BaTiAs2 (P63/mmc)

BaTiAs2 was modelled from BaHfAs2 (P63/mmc; itself a constructed crystal) by replacing Hf by Ti.

Structure relaxed by r2SCAN in the program VASP. Also run on that structure: the hybrid HSE06 (VASP). Relaxed separately: PBEsol (GPAW) and the machine-learned potential SevenNet-l3i5.

Computing times, on virtual CPUs of a shared AMD EPYC server
Method | k-points | One run
r2SCAN (VASP) | 11×11×3 | not given
r2SCAN (GPAW) | 11×11×3 | 2.8 min on 6 CPUs
PBEsol (GPAW) | 11×11×3 | 3.5 min on 2 CPUs
HSE06 (VASP) | 10×10×2 | not given
SevenNet-l3i5 | n/a | under 1 s on 1 CPU
PBEsol+DMFT (w2dynamics) | 10×10×2 | not given
One run is the wall time to compute the 8-atom cell from scratch, at fixed geometry with those k-points, plus any analysis of its bands, orbitals and charges, which differs between methods. HSE06 (VASP) takes its exact exchange from every second k-point along each axis. DMFT's k-points and times are for primitive cells, which can have fewer atoms, and one run covers its bands and all the iterations of its loop.

HSE06 tends to make a metal's bands too wide and its moments too large, so a GGA is often nearer to measurement. The density of states is a broadened average over interpolated bands, and can be 20% or more from the value at the Fermi level itself.

data_BaTiAs2
_symmetry_space_group_name_H-M 'P63/mmc'
_symmetry_Int_Tables_number 194
_cell_length_a 3.965
_cell_length_b 3.965
_cell_length_c 14.495
_cell_angle_alpha 90
_cell_angle_beta 90
_cell_angle_gamma 120
loop_
_atom_site_label
_atom_site_fract_x
_atom_site_fract_y
_atom_site_fract_z
As1 0.6667 0.3333 0.0936
Ba1 0.3333 0.6667 0.25
Ti1 0 0 0

Method | Formation energy (eV/atom) | Volume per atom (Å³) | Bulk modulus (GPa) | Density of states at E_F (states/eV per atom)
r2SCAN | −1.099 | 24.67 | n/a | 0.24
HSE06 | n/a | n/a | n/a | 0.14
PBEsol | −0.910 | 23.77 | n/a | 0.29
SevenNet-l3i5 | −0.921 | 25.98 | 62 | n/a

It has no band gap in r2SCAN, and the states at the Fermi level are mainly Ti d and As p. It has none in HSE06 either. Dynamical mean-field theory (PBEsol+DMFT in w2dynamics; U = 3.7 eV and J = 0.57 eV on Ti d; a static U of 2 eV on As p) describes the paramagnet at 600 K. Such results depend on U and J, and some true Mott insulators stay metals. The paramagnet is a Fermi liquid. It has a mass enhancement of 1.1 and no large unscreened d moment.

At 0 K, SevenNet-l3i5 finds a vibration that is very soft or unstable.